Relaxed surfaces of Ca6Al7O16 (I-43d)

Miller indices refer to the conventional cell with roughly a = 12.0 Å. A slab's termination, or an adsorbate's site, needn't be the most stable one. Unless it was free, the lattice is the bulk crystal's, which may come from another functional.

A (100) slab with Al9Ca6O14 beyond the crystal's formula (72 Al, 60 Ca and 158 O atoms), relaxed in r2SCAN:
290
Lattice="11.9957 0 0 0 23.9913 0 0 0 30.0146" pbc="T T F"
Al 3.215 0.558 7.597
Al 2.707 11.472 7.555
Ca 8.967 12.074 7.725
Ca 8.968 23.88 7.797
O 8.625 9.836 7.878
O 9.365 14.302 7.947
O 9.281 2.134 8
O 8.608 21.63 8.031
O 11.582 4.089 8.32
O 11.676 16.266 8.427
O 6.944 0.639 8.525
O 6.362 7.842 8.47
O 10.975 11.318 8.53
O 1.779 12.662 8.55
O 6.915 12.86 8.472
O 1.766 0.581 8.644
O 4.177 11.441 8.577
O 11.004 23.171 8.554
O 4.131 23.363 8.605
Al 0.281 17.886 8.838
Ca 7.386 2.791 8.922
Al 7.502 9.085 8.928
Ca 10.487 9.207 8.892
Ca 10.592 21.023 8.931
Al 10.445 2.901 8.97
Ca 7.516 14.918 8.966
Al 10.523 15.06 8.955
Al 7.457 20.889 9.046
Ca 1.575 2.906 9.099
Al 0.051 5.52 9.099
Ca 4.393 9.047 9.055
Ca 1.551 15.051 9.128
Al 6.054 18.591 9.118
Al 5.784 11.846 9.23
Al 0.174 12.278 9.249
Ca 4.08 21.097 9.208
Al 0.166 0.163 9.3
O 4.1 6.693 9.314
Al 5.765 23.678 9.266
Al 5.839 6.526 9.471
O 1.828 17.286 9.53
O 1.65 5.201 9.599
O 4.392 18.832 9.6
O 6.763 5.074 9.674
O 11.129 6.804 9.698
O 6.373 10.233 9.68
O 11.636 13.904 9.742
O 6.213 21.99 9.7
O 11.607 1.806 9.754
O 6.812 17.19 9.774
O 11.185 18.717 9.941
O 8.576 8.37 10.165
O 9.548 3.741 10.26
Ca 8.873 6.022 10.308
O 9.505 15.715 10.27
Al 2.973 5.998 10.418
Ca 9.081 17.979 10.382
O 8.407 20.231 10.395
Al 3.069 18.038 10.455
Ca 3.005 12.05 10.599
Ca 2.967 0.022 10.686
O 5.313 0.323 10.889
O 0.697 11.661 10.861
O 5.289 12.421 10.861
O 0.681 23.598 10.934
O 3.732 9.846 11.191
O 2.235 14.245 11.248
O 2.193 2.199 11.254
O 7.243 2.514 11.314
O 10.805 9.434 11.316
O 3.724 21.842 11.322
O 7.231 14.58 11.357
O 10.76 21.425 11.362
O 3.641 4.798 11.538
O 2.295 7.204 11.518
O 3.734 16.833 11.578
O 2.387 19.207 11.601
Al 9.196 8.795 11.746
Al 8.813 3.207 11.772
Al 8.824 15.223 11.806
Ca 11.979 7.406 11.946
Ca 5.99 10.237 11.94
Al 9.192 20.773 11.866
Al 6.016 1.478 11.997
Ca 11.977 1.633 12.033
Ca 6.005 4.674 11.982
Al 0 10.523 11.974
Al 6.022 13.495 12.003
Ca 0.014 13.677 11.999
Ca 6.037 16.62 11.982
Ca 0.013 19.341 11.979
Ca 5.996 22.318 12.044
Al 11.96 22.477 12.053
Al 3.216 3.216 12.203
Al 2.781 8.787 12.159
Al 3.249 15.247 12.213
Al 2.754 20.791 12.284
O 8.303 4.774 12.436
O 9.674 7.204 12.409
O 8.333 16.804 12.478
O 9.727 19.222 12.545
O 1.186 9.426 12.643
O 4.804 2.561 12.652
O 4.834 14.592 12.687
O 1.16 21.401 12.749
O 9.781 2.206 12.822
O 8.259 9.816 12.791
O 9.797 14.217 12.83
O 8.21 21.791 12.877
O 6.676 0.433 13.237
O 11.325 11.56 13.214
O 6.709 12.457 13.222
Ca 9.007 11.997 13.336
O 11.292 23.532 13.281
Ca 8.985 0.002 13.399
Al 8.987 5.996 13.462
Al 9.014 18.002 13.543
Ca 3.039 6.015 13.552
Ca 3.03 18.007 13.624
O 2.58 3.67 13.802
O 3.386 8.342 13.775
O 2.61 15.685 13.818
O 3.426 20.329 13.857
O 5.191 5.166 14.24
O 0.785 6.794 14.162
O 5.233 17.212 14.225
O 0.829 18.765 14.243
O 5.571 10.199 14.309
O 0.456 13.803 14.332
O 0.433 1.786 14.364
O 5.558 22.202 14.376
O 10.201 5.309 14.523
O 7.816 6.646 14.582
O 10.211 17.305 14.603
O 7.809 18.685 14.603
Al 6.222 11.782 14.776
Al 11.805 12.21 14.787
Al 6.206 23.795 14.831
Al 11.783 0.2 14.852
Ca 1.345 9.01 14.95
Ca 7.645 8.978 14.929
Al 1.511 2.999 15.007
Ca 4.643 2.999 15.007
Ca 10.345 2.999 15.007
Al 4.495 8.988 14.951
Al 1.534 14.995 15.007
Ca 4.679 14.995 15.007
Ca 10.37 14.995 15.007
Ca 1.345 20.979 15.065
Al 4.495 21.001 15.064
Ca 7.645 21.011 15.086
Al 11.783 5.798 15.162
Al 6.206 6.194 15.184
Al 11.805 17.779 15.228
Al 6.222 18.207 15.238
O 7.809 11.304 15.411
O 10.211 12.684 15.411
O 7.816 23.344 15.432
O 10.201 0.689 15.492
O 5.558 7.787 15.638
O 0.433 4.212 15.651
O 0.456 16.186 15.683
O 5.571 19.79 15.705
O 5.191 0.832 15.775
O 0.829 11.224 15.771
O 5.233 12.777 15.79
O 0.785 23.195 15.852
O 2.58 2.328 16.213
O 3.426 9.66 16.158
O 2.61 14.305 16.197
O 3.386 21.647 16.239
Ca 3.03 11.982 16.391
Al 9.014 11.987 16.471
Ca 3.039 23.974 16.463
Al 8.987 0.001 16.552
Ca 8.985 5.996 16.615
O 11.292 6.457 16.733
Ca 9.007 17.992 16.678
O 6.676 5.565 16.778
O 6.709 17.532 16.793
O 11.325 18.429 16.801
O 8.21 8.198 17.137
O 9.781 3.792 17.193
O 9.797 15.772 17.185
O 8.259 20.173 17.223
O 1.16 8.588 17.266
O 4.834 15.397 17.328
O 4.804 3.436 17.363
O 1.186 20.564 17.371
O 9.727 10.767 17.47
O 8.333 13.185 17.536
O 8.303 1.223 17.579
O 9.674 22.785 17.605
Al 2.754 9.198 17.731
Al 3.216 2.782 17.812
Al 3.249 14.742 17.802
Al 2.781 21.202 17.856
Ca 6.005 1.324 18.033
Ca 11.977 4.365 17.981
Al 6.016 4.52 18.018
Al 11.96 7.512 17.961
Ca 5.996 7.671 17.971
Ca 0.013 10.648 18.036
Ca 6.037 13.369 18.033
Ca 0.014 16.312 18.015
Al 6.022 16.494 18.012
Al 0 19.466 18.041
Al 9.192 9.216 18.148
Ca 5.99 19.752 18.074
Ca 11.979 22.583 18.068
Al 8.813 2.791 18.242
Al 8.824 14.766 18.208
Al 9.196 21.194 18.269
O 2.387 10.782 18.414
O 3.734 13.156 18.436
O 3.641 1.199 18.476
O 2.295 22.785 18.496
O 7.243 3.484 18.7
O 3.724 8.147 18.692
O 10.76 8.565 18.652
O 7.231 15.409 18.658
O 10.805 20.555 18.698
O 2.193 3.799 18.761
O 2.235 15.744 18.767
O 3.732 20.143 18.823
O 5.313 5.675 19.126
O 0.681 6.391 19.08
O 5.289 17.568 19.153
O 0.697 18.328 19.153
Ca 2.967 5.976 19.328
Ca 3.005 17.939 19.416
Al 2.973 0 19.596
O 8.407 9.758 19.619
Al 3.069 11.952 19.559
Ca 9.081 12.01 19.632
O 9.505 14.274 19.745
Ca 8.873 23.967 19.707
O 9.548 2.257 19.754
O 8.576 21.62 19.85
O 11.185 11.273 20.074
O 6.812 12.799 20.241
O 6.763 0.924 20.34
O 11.607 4.192 20.261
O 6.213 7.999 20.314
O 11.636 16.085 20.273
O 6.373 19.756 20.335
O 11.129 23.185 20.316
O 1.65 0.797 20.415
O 4.392 11.158 20.415
O 1.828 12.704 20.484
Al 5.839 23.463 20.543
Al 0.166 5.835 20.715
Al 5.765 6.311 20.748
O 4.1 23.296 20.701
Ca 4.08 8.892 20.806
Al 0.174 17.711 20.766
Al 5.784 18.143 20.784
Al 0.051 0.478 20.916
Ca 1.575 3.092 20.916
Al 6.054 11.398 20.897
Ca 1.551 14.938 20.886
Al 10.445 3.097 21.044
Al 7.457 9.1 20.968
Ca 7.516 15.071 21.048
Ca 4.393 20.943 20.96
Ca 7.386 3.206 21.092
Ca 10.592 8.966 21.084
Al 10.523 14.929 21.06
Ca 10.487 20.783 21.122
Al 7.502 20.904 21.087
Al 0.281 12.103 21.177
O 1.766 5.417 21.371
O 4.131 6.626 21.41
O 4.177 18.548 21.437
O 6.944 5.359 21.49
O 11.004 6.818 21.46
O 6.915 17.129 21.543
O 1.779 17.327 21.465
O 10.975 18.671 21.484
O 6.362 22.147 21.545
O 11.676 13.723 21.587
O 11.582 1.909 21.695
O 9.281 3.863 22.015
O 8.608 8.36 21.984
O 9.365 15.687 22.068
O 8.625 20.153 22.137
Ca 8.968 6.109 22.218
Ca 8.967 17.915 22.289
Al 3.215 5.44 22.417
Al 2.707 18.517 22.459

A (100) slab (70 Al, 60 Ca and 160 O atoms), relaxed in r2SCAN:
290
Lattice="11.9957 0 0 0 23.9913 0 0 0 30.0146" pbc="T T F"
Al 3.301 0.606 7.592
Ca 9.023 12.024 7.734
Ca 9.056 23.96 7.75
O 9.362 2.203 7.902
O 8.711 9.774 7.948
O 9.304 14.281 7.919
O 8.685 21.748 8.011
O 6.43 7.855 8.314
O 6.345 19.866 8.343
O 11.562 16.233 8.409
O 11.632 4.154 8.452
O 11.033 11.276 8.479
O 7.008 12.737 8.531
O 11.098 23.181 8.46
O 1.835 0.606 8.616
O 7.034 0.712 8.567
O 4.316 11.201 8.585
O 1.683 12.873 8.598
O 4.228 23.398 8.576
Ca 7.505 2.824 8.93
Ca 10.577 9.19 8.936
Al 0.17 17.769 8.91
Ca 10.592 21.085 8.921
Al 10.493 2.922 8.957
Al 7.564 9.044 8.964
Ca 7.462 14.82 8.961
Al 10.435 15.012 8.967
Al 7.502 21.032 8.996
Ca 1.612 2.952 9.11
Al 5.938 6.45 9.109
Ca 4.454 9.128 9.077
Ca 1.488 14.964 9.111
Al 5.848 18.45 9.126
Ca 4.349 21.094 9.111
Al 5.824 11.731 9.229
Al 0.177 12.306 9.214
Al 0.226 0.178 9.251
O 1.886 5.3 9.342
Al 5.829 23.769 9.293
Al 0.166 5.508 9.361
O 1.736 17.293 9.52
O 4.338 6.75 9.597
O 4.236 18.79 9.577
O 11.628 1.789 9.715
O 6.857 5.169 9.722
O 11.235 6.903 9.698
O 6.765 17.177 9.75
O 6.477 10.141 9.809
O 11.481 13.87 9.811
O 6.336 22.129 9.768
O 11.145 18.779 9.877
O 9.446 3.639 10.214
O 8.483 8.208 10.247
Ca 2.987 12.036 10.19
Ca 9.093 5.971 10.333
O 9.42 15.725 10.254
O 8.388 20.226 10.312
Al 3.026 5.993 10.443
Ca 9.016 17.977 10.358
Al 2.965 18.011 10.48
Ca 2.982 23.977 10.646
O 0.682 11.608 10.828
O 5.295 12.402 10.842
O 5.296 0.367 10.905
O 0.703 23.584 10.88
O 2.246 2.164 11.243
O 3.8 9.742 11.222
O 10.744 9.446 11.328
O 2.165 14.271 11.255
O 10.731 21.438 11.333
O 3.752 21.783 11.258
O 7.189 2.568 11.351
O 7.182 14.585 11.37
O 3.681 4.783 11.549
O 2.319 7.172 11.549
O 3.679 16.828 11.583
O 2.303 19.185 11.614
Al 8.796 3.204 11.785
Al 9.166 8.773 11.772
Al 8.783 15.216 11.805
Al 9.151 20.772 11.804
Al 6 1.49 12.027
Ca 11.983 1.719 11.993
Ca 6.001 4.594 11.976
Ca 11.973 7.349 12.002
Ca 5.928 10.384 11.985
Al 11.983 10.505 11.963
Al 5.972 13.491 11.993
Ca 0.033 13.617 11.984
Ca 5.991 16.596 12.008
Ca 11.964 19.37 11.994
Ca 5.982 22.333 12.042
Al 11.95 22.498 12.007
Al 3.208 3.209 12.214
Al 2.766 8.775 12.181
Al 3.199 15.232 12.215
Al 2.739 20.782 12.233
O 8.304 4.796 12.426
O 9.682 7.205 12.452
O 8.291 16.805 12.47
O 9.675 19.216 12.493
O 4.805 2.577 12.694
O 1.168 9.4 12.653
O 4.792 14.59 12.688
O 1.144 21.409 12.698
O 9.737 2.193 12.832
O 8.193 9.773 12.812
O 9.747 14.215 12.843
O 8.186 21.782 12.841
O 11.307 11.538 13.217
O 6.662 12.453 13.227
O 11.279 23.553 13.224
O 6.669 0.45 13.262
Ca 8.987 11.991 13.327
Ca 8.985 0.002 13.378
Al 8.996 5.991 13.486
Al 8.984 18.002 13.525
Ca 2.936 5.987 13.578
Ca 2.989 18.004 13.626
O 2.589 3.66 13.818
O 3.392 8.311 13.79
O 2.58 15.691 13.827
O 3.393 20.34 13.827
O 5.194 5.201 14.181
O 5.203 17.202 14.215
O 0.784 18.781 14.229
O 0.426 1.79 14.345
O 0.777 6.818 14.25
O 5.539 10.203 14.348
O 0.423 13.793 14.346
O 5.544 22.206 14.371
O 7.776 6.676 14.537
O 10.164 5.326 14.598
O 10.184 17.32 14.59
O 7.787 18.679 14.598
Al 11.767 0.204 14.803
Al 6.196 11.79 14.796
Al 11.774 12.199 14.788
Al 6.194 23.791 14.84
Al 1.494 2.999 15.007
Ca 4.63 2.999 15.007
Ca 10.35 2.999 15.007
Ca 1.326 9.005 14.979
Al 4.466 8.986 14.984
Ca 7.625 8.996 14.97
Al 1.498 14.995 15.007
Ca 4.629 14.995 15.007
Ca 10.347 14.995 15.007
Ca 1.326 20.984 15.036
Al 4.466 21.004 15.031
Ca 7.625 20.993 15.044
Al 11.767 5.794 15.212
Al 6.194 6.198 15.175
Al 11.774 17.79 15.227
Al 6.196 18.2 15.219
O 10.164 0.672 15.416
O 7.787 11.31 15.417
O 10.184 12.669 15.425
O 7.776 23.313 15.478
O 5.544 7.783 15.643
O 0.426 4.208 15.67
O 0.423 16.197 15.668
O 5.539 19.786 15.666
O 5.194 0.797 15.834
O 0.784 11.209 15.786
O 5.203 12.787 15.799
O 0.777 23.171 15.764
O 2.589 2.338 16.196
O 3.393 9.649 16.187
O 2.58 14.299 16.187
O 3.392 21.678 16.225
Ca 2.936 0.011 16.436
Ca 2.989 11.985 16.389
Al 8.996 0.007 16.528
Al 8.984 11.987 16.49
Ca 8.985 5.996 16.636
Ca 8.987 17.998 16.688
O 6.669 5.548 16.752
O 11.279 6.436 16.79
O 6.662 17.536 16.787
O 11.307 18.451 16.797
O 9.737 3.805 17.182
O 8.186 8.207 17.173
O 9.747 15.774 17.172
O 8.193 20.216 17.202
O 4.805 3.421 17.321
O 1.144 8.58 17.317
O 4.792 15.399 17.326
O 1.168 20.589 17.361
O 9.675 10.773 17.521
O 8.291 13.184 17.545
O 8.304 1.202 17.589
O 9.682 22.784 17.562
Al 3.208 2.789 17.8
Al 2.739 9.207 17.781
Al 3.199 14.757 17.8
Al 2.766 21.215 17.834
Ca 6.001 1.403 18.039
Ca 11.983 4.279 18.022
Al 6 4.508 17.987
Al 11.95 7.491 18.008
Ca 5.982 7.656 17.972
Ca 11.964 10.619 18.021
Ca 5.991 13.393 18.006
Ca 0.033 16.372 18.03
Al 5.972 16.498 18.021
Ca 5.928 19.605 18.029
Ca 11.973 22.64 18.012
Al 11.983 19.484 18.051
Al 8.796 2.793 18.23
Al 9.151 9.217 18.21
Al 8.783 14.773 18.209
Al 9.166 21.216 18.242
O 2.303 10.804 18.4
O 3.679 13.161 18.431
O 3.681 1.215 18.466
O 2.319 22.817 18.465
O 7.182 15.404 18.645
O 7.189 3.43 18.663
O 10.731 8.551 18.681
O 10.744 20.543 18.686
O 2.246 3.834 18.771
O 3.752 8.206 18.757
O 2.165 15.718 18.759
O 3.8 20.247 18.793
O 5.296 5.631 19.109
O 0.703 6.405 19.134
O 5.295 17.587 19.173
O 0.682 18.381 19.186
Ca 2.982 6.012 19.369
Al 2.965 11.978 19.535
Al 3.026 0.005 19.572
Ca 9.093 0.027 19.681
O 8.388 9.763 19.703
Ca 9.016 12.012 19.657
O 9.446 2.359 19.801
O 9.42 14.264 19.76
Ca 2.987 17.953 19.825
O 8.483 21.781 19.768
O 11.145 11.211 20.137
O 6.336 7.86 20.247
O 11.481 16.12 20.203
O 6.477 19.848 20.206
O 6.857 0.829 20.293
O 11.628 4.208 20.3
O 6.765 12.812 20.265
O 11.235 23.087 20.316
O 4.236 11.2 20.438
O 4.338 23.239 20.418
O 1.736 12.696 20.495
Al 0.166 0.49 20.654
O 1.886 0.698 20.673
Al 5.829 6.22 20.722
Al 0.226 5.82 20.764
Al 0.177 17.683 20.801
Al 5.824 18.258 20.786
Ca 1.612 3.046 20.905
Ca 4.349 8.895 20.904
Al 5.848 11.539 20.889
Ca 1.488 15.025 20.904
Ca 4.454 20.861 20.937
Al 5.938 23.539 20.906
Al 7.502 8.957 21.019
Al 10.435 14.977 21.047
Al 10.493 3.076 21.057
Ca 7.505 3.174 21.084
Ca 10.592 8.905 21.093
Al 0.17 12.22 21.105
Ca 7.462 15.169 21.054
Ca 10.577 20.799 21.079
Al 7.564 20.945 21.05
O 7.034 5.285 21.448
O 1.835 5.392 21.398
O 4.228 6.591 21.439
O 1.683 17.116 21.416
O 4.316 18.788 21.43
O 7.008 17.252 21.483
O 11.033 18.713 21.536
O 11.632 1.844 21.563
O 11.098 6.808 21.554
O 11.562 13.756 21.606
O 6.345 10.123 21.672
O 6.43 22.134 21.701
O 8.685 8.241 22.003
O 9.362 3.794 22.113
O 9.304 15.708 22.096
O 8.711 20.215 22.067
Ca 9.056 6.029 22.265
Ca 9.023 17.965 22.281
Al 3.301 5.392 22.423

A (100) slab with Al beyond the crystal's formula (29 Al, 24 Ca and 64 O atoms), relaxed in r2SCAN:
117
Lattice="11.9957 0 0 0 11.9957 0 0 0 27.0157" pbc="T T F"
Al 0 2.999 7.382
Ca 0 8.997 7.732
O 2.225 8.664 7.96
O 9.771 9.329 7.96
O 4.159 6.362 8.359
O 7.836 11.632 8.359
O 11.24 6.955 8.502
O 0.756 11.038 8.502
O 11.368 1.815 8.607
O 0.628 4.183 8.607
Ca 9.142 7.457 8.933
Ca 2.854 10.536 8.933
Al 6.338 0.171 8.984
Al 5.658 5.827 8.984
Al 2.965 7.505 8.962
Al 9.03 10.489 8.962
Ca 9.052 1.6 9.099
Ca 2.944 4.398 9.099
Al 11.778 0.202 9.257
Al 0.218 5.796 9.257
O 6.762 1.75 9.543
O 5.234 4.248 9.543
O 1.846 6.357 9.733
O 10.15 11.636 9.733
O 6.794 6.821 9.784
O 5.201 11.173 9.784
O 3.72 8.47 10.26
Ca 5.998 8.997 10.348
O 8.276 9.524 10.26
Al 5.998 2.999 10.466
Ca 0 2.999 10.601
O 0.385 0.698 10.878
O 11.611 5.299 10.878
O 9.786 2.223 11.238
O 2.21 3.775 11.238
O 9.431 7.225 11.34
O 2.564 10.769 11.34
O 4.812 2.307 11.571
O 7.183 3.691 11.571
Al 8.778 8.816 11.792
Al 3.218 9.177 11.792
Ca 10.341 -0.001 12.011
Ca 1.655 5.999 12.011
Ca 7.377 6.01 11.991
Al 10.502 6.017 12.007
Al 1.493 11.977 12.007
Ca 4.619 11.984 11.991
Al 3.224 2.773 12.208
Al 8.771 3.224 12.208
O 7.198 8.31 12.447
O 4.798 9.683 12.447
O 2.579 1.183 12.674
O 9.416 4.815 12.674
O 2.212 8.207 12.821
O 9.783 9.786 12.821
O 11.562 6.687 13.227
O 0.433 11.306 13.227
Ca 0 8.997 13.395
Al 5.998 8.997 13.508
Ca 5.998 2.999 13.621
O 8.307 2.566 13.789
O 3.688 3.432 13.789
O 5.209 0.786 14.194
O 6.787 5.211 14.194
O 10.179 0.42 14.341
O 1.816 5.578 14.341
O 5.311 7.797 14.569
O 6.684 10.197 14.569
Al 0.226 6.223 14.808
Al 11.77 11.77 14.808
Ca 3 1.344 15.005
Al 8.978 1.506 15.009
Al 3.018 4.492 15.009
Ca 8.996 4.654 15.005
Ca 3.011 7.618 15.024
Ca 8.985 10.376 15.024
Al 5.817 6.217 15.223
Al 6.178 11.777 15.223
O 0.692 7.811 15.445
O 11.304 10.182 15.445
O 7.77 0.435 15.675
O 4.226 5.563 15.675
O 0.776 0.789 15.778
O 11.22 5.209 15.778
O 9.695 2.614 16.138
O 2.301 3.384 16.138
Ca 0 2.999 16.415
Al 0 8.997 16.55
Ca 5.998 8.997 16.668
O 6.525 6.719 16.756
O 5.471 11.275 16.756
O 3.822 8.2 17.232
O 8.174 9.793 17.232
O 3.359 1.153 17.283
O 8.637 4.844 17.283
O 10.746 8.233 17.473
O 1.249 9.761 17.473
Al 2.797 2.781 17.759
Al 9.199 3.217 17.759
Ca 1.399 0.055 17.917
Ca 10.596 5.943 17.917
Al 9.167 8.657 18.031
Al 2.828 9.337 18.031
Al 4.506 0.033 18.053
Ca 7.537 0.145 18.083
Ca 4.459 5.852 18.083
Al 7.49 5.964 18.053
O 1.184 2.371 18.408
O 10.812 3.627 18.408
O 8.039 2.243 18.513
O 3.957 3.755 18.513
O 8.633 7.158 18.657
O 3.363 10.835 18.657
O 5.665 0.774 19.055
O 6.331 5.224 19.055
Ca 5.998 2.999 19.284
Al 0 2.999 19.634

A (100) slab with Al8Ca6O14 beyond the crystal's formula (29 Al, 24 Ca and 62 O atoms), relaxed in r2SCAN:
115
Lattice="11.9957 0 0 0 11.9957 0 0 0 27.0157" pbc="T T F"
Al 5.748 3.64 7.594
Ca 11.969 2.941 7.78
O 0.377 0.679 8.012
O 11.643 5.199 7.951
O 9.361 7.219 8.42
O 9.947 2.204 8.526
O 4.833 2.417 8.568
O 7.205 3.637 8.622
O 1.987 3.671 8.563
Al 8.768 8.828 8.821
Ca 10.407 0.066 8.914
Ca 1.51 5.805 8.941
Al 10.495 5.989 8.949
Al 1.529 11.909 9.011
Ca 7.447 6.039 9.095
Al 2.948 9.592 9.073
Ca 4.884 0.137 9.168
Al 3.203 2.715 9.246
Al 8.807 3.218 9.27
O 7.196 8.302 9.47
O 4.618 9.842 9.536
O 2.772 1.016 9.663
O 9.376 4.844 9.734
O 2.193 8.193 9.74
O 9.825 9.732 9.878
O 11.51 6.672 10.251
Ca 11.935 8.962 10.345
Al 5.939 9.041 10.392
O 0.59 11.24 10.361
Ca 6.028 3.058 10.651
O 8.309 2.636 10.907
O 3.677 3.324 10.873
O 6.799 5.231 11.238
O 10.227 0.436 11.325
O 5.27 0.857 11.273
O 1.786 5.552 11.347
O 5.287 7.822 11.509
O 6.622 10.219 11.528
Al 0.192 6.207 11.798
Al 11.796 11.776 11.835
Ca 2.979 7.611 11.934
Ca 8.99 10.353 11.939
Ca 2.984 1.308 12.004
Al 9.037 1.507 12.014
Al 2.991 4.468 11.991
Ca 9.021 4.665 12.007
Al 5.775 6.249 12.175
Al 6.244 11.796 12.229
O 0.68 7.8 12.433
O 11.263 10.211 12.491
O 4.2 5.56 12.639
O 7.836 0.422 12.692
O 0.77 0.812 12.846
O 11.226 5.219 12.853
O 9.724 2.56 13.239
O 2.325 3.424 13.224
Ca 0.019 3.009 13.432
Al 11.989 9 13.5
Ca 5.984 9.005 13.57
O 6.43 6.703 13.759
O 5.57 11.307 13.791
O 3.786 8.204 14.145
O 8.193 9.751 14.164
O 3.415 1.152 14.319
O 8.566 4.791 14.352
O 1.218 9.709 14.509
O 10.808 8.299 14.577
Al 2.803 2.746 14.787
Al 9.255 3.216 14.816
Ca 4.329 5.989 14.978
Al 7.474 6.011 14.981
Al 4.508 11.966 15.017
Ca 7.67 11.957 15.002
Ca 10.613 6.01 15.059
Ca 1.356 11.993 15.055
Al 9.206 8.795 15.196
Al 2.78 9.184 15.17
O 1.226 2.367 15.491
O 10.825 3.707 15.491
O 3.862 3.726 15.728
O 8.562 7.199 15.651
O 3.442 10.752 15.677
O 8.247 2.2 15.778
O 5.629 0.696 16.131
O 6.337 5.324 16.105
Ca 6.086 2.975 16.384
Al 0.038 3.051 16.615
O 2.248 8.412 16.655
Ca 11.965 9.052 16.654
O 9.675 9.473 16.746
O 0.73 11.172 17.124
O 4.036 6.226 17.328
O 11.188 6.797 17.275
O 7.846 11.6 17.265
O 0.83 4.37 17.479
O 11.283 1.807 17.552
Al 6.222 0.166 17.75
Al 5.73 5.763 17.743
Ca 3.124 4.114 17.841
Ca 9.01 1.518 17.892
Al 0.599 6.044 17.929
Al 2.924 7.453 17.988
Ca 8.823 7.484 18.035
Al 8.985 10.479 18.048
Ca 3.086 10.562 18.097
Al 11.805 0.222 18.175
O 6.667 1.765 18.427
O 5.426 4.127 18.367
O 6.711 6.938 18.468
O 5.227 10.991 18.467
O 10.203 11.623 18.583
O 3.688 8.595 18.999
O 8.2 9.328 19.044
Ca 5.951 8.973 19.231
Al 5.715 2.799 19.569
